Relaxed surfaces of CaSn2Ir (Cmcm)

Miller indices refer to the conventional cell with roughly a = 4.3 Å, b = 10.8 Å, c = 7.7 Å. A slab's termination, or an adsorbate's site, needn't be the most stable one. Unless it was free, the lattice is the bulk crystal's, which may come from another functional.

A (010) slab (4 Ca, 4 Ir and 8 Sn atoms), relaxed in r2SCAN:
16
Lattice="4.3256 0 0 0 7.5827 0 0 0 24.4039" pbc="T T F"
Ca 0 5.687 7.727
Sn 2.163 0.38 8.329
Sn 2.163 3.411 8.329
Ir 0 1.896 9.127
Ir 2.163 5.687 10.02
Sn 0 4.136 10.64
Sn 0 7.238 10.64
Ca 2.163 1.896 11.455
Ca 2.163 5.687 12.949
Sn 0 0.345 13.764
Sn 0 3.446 13.764
Ir 2.163 1.896 14.384
Ir 0 5.687 15.277
Sn 2.163 4.172 16.075
Sn 2.163 7.203 16.075
Ca 0 1.896 16.677

A (010) slab with C added as an adsorbate (1 C, 8 Ca, 8 Ir and 16 Sn atoms), relaxed in r2SCAN with the first 16 atoms held:
33
Lattice="-8.6513 0 0 -4.3256 -7.5827 0 0 0 24.4039" pbc="T T F"
Ca -8.651 -1.896 6.477
Ca -4.326 -1.896 6.477
Sn -10.814 -7.203 7.079
Sn -6.488 -7.203 7.079
Sn -10.814 -4.172 7.079
Sn -6.488 -4.172 7.079
Ir -8.651 -5.687 7.877
Ir -4.326 -5.687 7.877
Ir -6.488 -1.896 8.77
Ir -2.163 -1.896 8.77
Sn -8.651 -3.446 9.39
Sn -4.326 -3.446 9.39
Sn -8.651 -0.345 9.39
Sn -4.326 -0.345 9.39
Ca -10.814 -5.687 10.205
Ca -6.488 -5.687 10.205
Ca -6.443 -1.865 11.727
Ca -2.208 -1.865 11.727
Sn -4.326 -4.129 12.441
Sn -4.326 -7.196 12.469
Sn -8.651 -4.108 12.477
Sn -8.651 -7.189 12.619
Ir -10.814 -5.667 13.163
Ir -6.488 -5.667 13.163
Ir -8.651 -1.869 14.01
Ir -4.326 -1.956 14.218
Sn -6.561 -3.385 14.803
Sn -2.09 -3.385 14.803
Sn -6.659 -0.207 14.92
Sn -1.992 -0.207 14.92
C -4.326 -0.42 15.267
Ca -4.326 -5.4 15.47
Ca -8.651 -5.611 15.565

A (010) slab with C added as an adsorbate (1 C, 8 Ca, 8 Ir and 16 Sn atoms), relaxed in r2SCAN with the first 16 atoms held:
33
Lattice="-8.6513 0 0 -4.3256 -7.5827 0 0 0 24.4039" pbc="T T F"
Ca -8.651 -1.896 6.477
Ca -4.326 -1.896 6.477
Sn -10.814 -7.203 7.079
Sn -6.488 -7.203 7.079
Sn -10.814 -4.172 7.079
Sn -6.488 -4.172 7.079
Ir -8.651 -5.687 7.877
Ir -4.326 -5.687 7.877
Ir -6.488 -1.896 8.77
Ir -2.163 -1.896 8.77
Sn -8.651 -3.446 9.39
Sn -4.326 -3.446 9.39
Sn -8.651 -0.345 9.39
Sn -4.326 -0.345 9.39
Ca -10.814 -5.687 10.205
Ca -6.488 -5.687 10.205
Ca -6.506 -1.896 11.608
Ca -2.124 -1.896 11.886
Sn -8.726 -7.175 12.435
Sn -4.4 -4.199 12.435
Sn -4.277 -7.214 12.577
Sn -8.602 -4.16 12.577
Ir -6.501 -5.79 13.202
Ir -10.826 -5.585 13.202
Ir -4.542 -1.896 13.886
Ir -8.217 -1.896 14.161
C -1.291 -1.896 14.833
Sn -6.282 -3.586 14.958
Sn -2.772 -3.56 15.025
Sn -6.282 -0.205 14.958
Sn -2.772 -0.231 15.025
Ca -4.522 -6.19 15.577
Ca -8.848 -5.184 15.577

A (010) slab with C added as an adsorbate (1 C, 8 Ca, 8 Ir and 16 Sn atoms), relaxed in r2SCAN with the first 16 atoms held:
33
Lattice="-8.6513 0 0 -4.3256 -7.5827 0 0 0 24.4039" pbc="T T F"
Ca -8.651 -1.896 6.477
Ca -4.326 -1.896 6.477
Sn -10.814 -7.203 7.079
Sn -6.488 -7.203 7.079
Sn -10.814 -4.172 7.079
Sn -6.488 -4.172 7.079
Ir -8.651 -5.687 7.877
Ir -4.326 -5.687 7.877
Ir -6.488 -1.896 8.77
Ir -2.163 -1.896 8.77
Sn -8.651 -3.446 9.39
Sn -4.326 -3.446 9.39
Sn -8.651 -0.345 9.39
Sn -4.326 -0.345 9.39
Ca -10.814 -5.687 10.205
Ca -6.488 -5.687 10.205
Ca -6.488 -1.872 11.725
Ca -2.163 -1.92 11.725
Sn -8.632 -7.24 12.544
Sn -4.345 -7.24 12.544
Sn -8.632 -4.134 12.544
Sn -4.345 -4.134 12.544
Ir -10.814 -5.687 13.104
Ir -6.488 -5.687 13.282
Ir -8.651 -1.896 14.084
Ir -4.326 -1.896 14.084
Sn -2.163 -3.467 14.82
Sn -6.489 -0.325 14.82
Sn -6.489 -3.329 15.014
Sn -2.163 -0.462 15.014
C -6.488 -5.687 15.237
Ca -8.819 -5.687 15.654
Ca -4.158 -5.687 15.654

A (010) slab with CH3 added as an adsorbate (1 C, 8 Ca, 3 H, 8 Ir and 16 Sn atoms), relaxed in r2SCAN with the first 16 atoms held:
36
Lattice="-8.6513 0 0 -4.3256 -7.5827 0 0 0 24.4039" pbc="T T F"
Ca -8.651 -1.896 6.477
Ca -4.326 -1.896 6.477
Sn -10.814 -7.203 7.079
Sn -6.488 -7.203 7.079
Sn -10.814 -4.172 7.079
Sn -6.488 -4.172 7.079
Ir -8.651 -5.687 7.877
Ir -4.326 -5.687 7.877
Ir -6.488 -1.896 8.77
Ir -2.163 -1.896 8.77
Sn -8.651 -3.446 9.39
Sn -4.326 -3.446 9.39
Sn -8.651 -0.345 9.39
Sn -4.326 -0.345 9.39
Ca -10.814 -5.687 10.205
Ca -6.488 -5.687 10.205
Ca -6.489 -1.879 11.687
Ca -2.164 -1.916 11.689
Sn -8.655 -7.226 12.541
Sn -4.324 -7.227 12.542
Sn -8.655 -4.151 12.539
Sn -4.323 -4.151 12.54
Ir -6.489 -5.688 13.143
Ir -10.815 -5.688 13.178
Ir -8.653 -1.899 14.027
Ir -4.326 -1.896 14.027
Sn -6.489 -3.347 14.715
Sn -2.163 -0.444 14.721
Sn -2.166 -3.487 14.831
Sn -6.492 -0.306 14.832
Ca -8.354 -5.685 15.703
Ca -4.648 -5.685 15.715
C -6.591 -5.662 17.506
H -7.156 -6.539 17.865
H -7.132 -4.768 17.859
H -5.701 -5.672 18.155

A (010) slab with CH3 added as an adsorbate (1 C, 8 Ca, 3 H, 8 Ir and 16 Sn atoms), relaxed in r2SCAN with the first 16 atoms held:
36
Lattice="-8.6513 0 0 -4.3256 -7.5827 0 0 0 24.4039" pbc="T T F"
Ca -8.651 -1.896 6.477
Ca -4.326 -1.896 6.477
Sn -10.814 -7.203 7.079
Sn -6.488 -7.203 7.079
Sn -10.814 -4.172 7.079
Sn -6.488 -4.172 7.079
Ir -8.651 -5.687 7.877
Ir -4.326 -5.687 7.877
Ir -6.488 -1.896 8.77
Ir -2.163 -1.896 8.77
Sn -8.651 -3.446 9.39
Sn -4.326 -3.446 9.39
Sn -8.651 -0.345 9.39
Sn -4.326 -0.345 9.39
Ca -10.814 -5.687 10.205
Ca -6.488 -5.687 10.205
Ca -6.494 -1.892 11.703
Ca -2.164 -1.906 11.7
Sn -8.673 -7.235 12.524
Sn -4.311 -7.23 12.521
Sn -8.648 -4.129 12.521
Sn -4.335 -4.137 12.502
Ir -10.817 -5.681 13.185
Ir -6.494 -5.708 13.194
Ir -4.328 -1.895 14.042
Ir -8.664 -1.877 14.066
Sn -6.492 -3.381 14.795
Sn -2.161 -3.407 14.834
Sn -2.182 -0.378 14.757
Sn -6.487 -0.356 14.885
Ca -4.325 -5.663 15.43
Ca -8.622 -5.692 15.462
C -6.733 -7.215 16.951
H -6.391 -6.205 17.224
H -7.769 -7.328 17.3
H -1.831 -0.353 17.532

A (010) slab with CH3 added as an adsorbate (1 C, 8 Ca, 3 H, 8 Ir and 16 Sn atoms), relaxed in r2SCAN with the first 16 atoms held:
36
Lattice="-8.6513 0 0 -4.3256 -7.5827 0 0 0 24.4039" pbc="T T F"
Ca -8.651 -1.896 6.477
Ca -4.326 -1.896 6.477
Sn -10.814 -7.203 7.079
Sn -6.488 -7.203 7.079
Sn -10.814 -4.172 7.079
Sn -6.488 -4.172 7.079
Ir -8.651 -5.687 7.877
Ir -4.326 -5.687 7.877
Ir -6.488 -1.896 8.77
Ir -2.163 -1.896 8.77
Sn -8.651 -3.446 9.39
Sn -4.326 -3.446 9.39
Sn -8.651 -0.345 9.39
Sn -4.326 -0.345 9.39
Ca -10.814 -5.687 10.205
Ca -6.488 -5.687 10.205
Ca -6.488 -1.896 11.704
Ca -2.163 -1.907 11.7
Sn -8.669 -7.236 12.518
Sn -4.308 -7.236 12.518
Sn -8.645 -4.135 12.513
Sn -4.332 -4.135 12.513
Ir -10.814 -5.687 13.188
Ir -6.488 -5.712 13.196
Ir -8.655 -1.888 14.055
Ir -4.321 -1.888 14.055
Sn -6.488 -3.393 14.807
Sn -2.163 -3.412 14.831
Sn -2.163 -0.384 14.759
Sn -6.488 -0.366 14.879
Ca -8.64 -5.682 15.434
Ca -4.337 -5.682 15.434
C -6.488 -7.319 16.983
H -7.365 -6.787 17.377
H -5.612 -6.787 17.377
H -2.163 -0.714 17.465

A (010) slab (8 Ca, 8 Ir and 16 Sn atoms), relaxed in r2SCAN with the first 16 atoms held:
32
Lattice="-8.6513 0 0 -4.3256 -7.5827 0 0 0 24.4039" pbc="T T F"
Ca -8.651 -1.896 6.477
Ca -4.326 -1.896 6.477
Sn -10.814 -7.203 7.079
Sn -6.488 -7.203 7.079
Sn -10.814 -4.172 7.079
Sn -6.488 -4.172 7.079
Ir -8.651 -5.687 7.877
Ir -4.326 -5.687 7.877
Ir -6.488 -1.896 8.77
Ir -2.163 -1.896 8.77
Sn -8.651 -3.446 9.39
Sn -4.326 -3.446 9.39
Sn -8.651 -0.345 9.39
Sn -4.326 -0.345 9.39
Ca -10.814 -5.687 10.205
Ca -6.488 -5.687 10.205
Ca -6.488 -1.896 11.704
Ca -2.163 -1.895 11.704
Sn -8.651 -7.238 12.512
Sn -4.325 -7.238 12.512
Sn -8.651 -4.136 12.512
Sn -4.325 -4.136 12.512
Ir -10.814 -5.687 13.149
Ir -6.488 -5.687 13.144
Ir -8.651 -1.896 14.033
Ir -4.326 -1.896 14.033
Sn -6.488 -3.412 14.82
Sn -2.163 -3.411 14.819
Sn -6.488 -0.38 14.82
Sn -2.163 -0.379 14.82
Ca -8.649 -5.687 15.414
Ca -4.328 -5.687 15.414
